Relaxed crystal structures

Ca2VO4 (Pbca), relaxed in r2SCAN+U:
{"group": "Pbca", "cell": {"a": 5.485, "b": 5.395, "c": 11.462}, "sites": [["Ca", "8c", 0.014, 0.0189, 0.3577], ["V", "4a", 0, 0, 0], ["O", "8c", 0.2294, 0.2712, 0.0196], ["O", "8c", 0.9431, 0.9919, 0.1622]]}

Ca2NbVO6 (P21/c), relaxed in r2SCAN+U:
{"group": "P2_1/n", "cell": {"a": 5.44, "b": 5.564, "c": 7.69, "beta": 90.03}, "sites": [["Ca", "4e", 0.4879, 0.048, 0.251], ["V", "2a", 0, 0, 0], ["Nb", "2d", 0, 0, 0.5], ["O", "4e", 0.5873, 0.4745, 0.2507], ["O", "4e", 0.2053, 0.2927, 0.0446], ["O", "4e", 0.1998, 0.2871, 0.4521]]}

Ca2TaVO6 (P21/c), relaxed in r2SCAN:
{"group": "P2_1/n", "cell": {"a": 5.44, "b": 5.559, "c": 7.684, "beta": 90.02}, "sites": [["Ca", "4e", 0.4882, 0.0471, 0.2508], ["V", "2a", 0, 0, 0], ["Ta", "2d", 0, 0, 0.5], ["O", "4e", 0.586, 0.4755, 0.2507], ["O", "4e", 0.206, 0.2927, 0.0438], ["O", "4e", 0.2003, 0.2874, 0.4527]]}

SrLaVO4 (Cc), relaxed in r2SCAN:
{"group": "Cc", "cell": {"a": 5.454, "b": 12.618, "c": 5.477, "beta": 91.38}, "sites": [["Sr", "4a", 0, 0.1048, 0], ["La", "4a", 0.0106, 0.3898, 0.0104], ["V", "4a", 0.0001, 0.2489, 0.5014], ["O", "4a", 0.005, 0.4228, 0.4832], ["O", "4a", 0.25, 0.251, 0.7514], ["O", "4a", 0.2528, 0.2428, 0.2541], ["O", "4a", 0.4857, 0.4128, 0.0123]]}
